Relaxed point defects in Pt3Ge2 (Pnma)

Each is one defect in a periodic cell, named by the atoms that it adds and removes. Nearby atoms may have rearranged, and its site needn't be the most stable one. Unless it was free, the lattice is the bulk crystal's, which may come from another functional.

One interstitial Pt atom (Ge32Pt49), relaxed in r2SCAN with the lattice free:
81
Lattice="-0.0032 7.5807 7.0498 -12.2729 0 -7.0442 24.5458 -15.1616 14.0883" pbc="T T T"
Pt -11.263 -0.427 -6.357
Ge -8.853 0.227 -4.4
Pt -9.641 1.942 -2.818
Ge -6.201 -1.889 -2.595
Pt -7.186 0.452 -2.579
Pt -2.67 -1.889 -1.053
Pt -5.013 -0.441 -0.864
Ge -6.01 1.901 -0.86
Ge -9.295 3.577 -0.888
Pt 1.01 -3.351 0.687
Pt -7.207 3.362 0.817
Ge 0.045 -5.662 0.89
Ge -3.039 -0.161 0.885
Pt -3.51 1.896 2.463
Ge 3.099 -7.746 2.632
Ge 3.42 -4.005 2.644
Pt 2.329 -1.889 2.622
Pt -1.133 0.411 2.616
Pt -1.135 3.336 2.631
Pt -5.06 4.25 2.639
Ge -0.157 -1.889 2.67
Pt 2.632 -5.72 4.226
Ge 6.06 -9.47 4.397
Pt 5.051 -7.115 4.432
Ge 0.061 1.883 4.361
Ge -3.135 3.615 4.389
Pt 5.087 -4.23 4.465
Pt 1.023 -3.361 4.575
Pt 1.023 -0.417 4.575
Pt 3.577 -1.889 4.999
Pt 9.593 -9.47 6.003
Pt 7.254 -8.018 6.141
Pt -1.139 3.327 6.075
Ge -0.149 5.692 6.067
Ge 6.263 -5.679 6.184
Ge 2.974 -3.991 6.167
Pt 7.26 -3.337 6.18
Ge 2.974 0.213 6.167
Pt 8.789 -5.677 6.377
Pt 3.473 -1.889 7.84
Ge 12.318 -13.278 7.934
Pt 13.341 -10.906 7.936
Pt 13.341 -8.034 7.936
Ge 9.205 -7.745 7.945
Pt 5.027 -4.233 7.894
Ge 9.234 -3.617 7.929
Ge 6.038 -1.889 7.919
Pt 5.027 0.455 7.894
Pt 2.617 1.865 8.089
Pt 8.763 -5.675 9.507
Ge 15.372 -11.194 9.676
Ge 12.163 -9.47 9.696
Pt 11.138 -7.114 9.676
Pt 11.14 -4.189 9.661
Pt 7.2 -3.338 9.676
Pt 7.2 -0.441 9.676
Ge 6.202 1.894 9.67
Pt 9.546 -1.889 9.914
Pt 13.364 -10.909 11.421
Pt 13.364 -8.03 11.421
Ge 12.334 -5.661 11.405
Ge 9.173 -3.962 11.448
Ge 9.173 0.184 11.448
Pt 17.323 -11.825 11.476
Pt 15.772 -9.47 11.499
Pt 11.134 -7.105 13.119
Pt 19.527 -10.921 13.185
Ge 15.251 -7.355 13.2
Pt 11.129 -4.252 13.255
Ge 12.119 -1.889 13.261
Pt 11.129 0.473 13.255
Pt 21.062 -13.263 13.421
Pt 15.828 -9.47 14.339
Ge 18.324 -9.47 14.915
Pt 17.339 -7.14 14.905
Ge 21.478 -11.195 14.989
Pt 14.89 -5.643 15.133
Pt 19.486 -8.028 16.728
Ge 18.475 -5.672 16.714
Pt 21.88 -9.47 16.943
Ge 21.411 -7.393 18.477
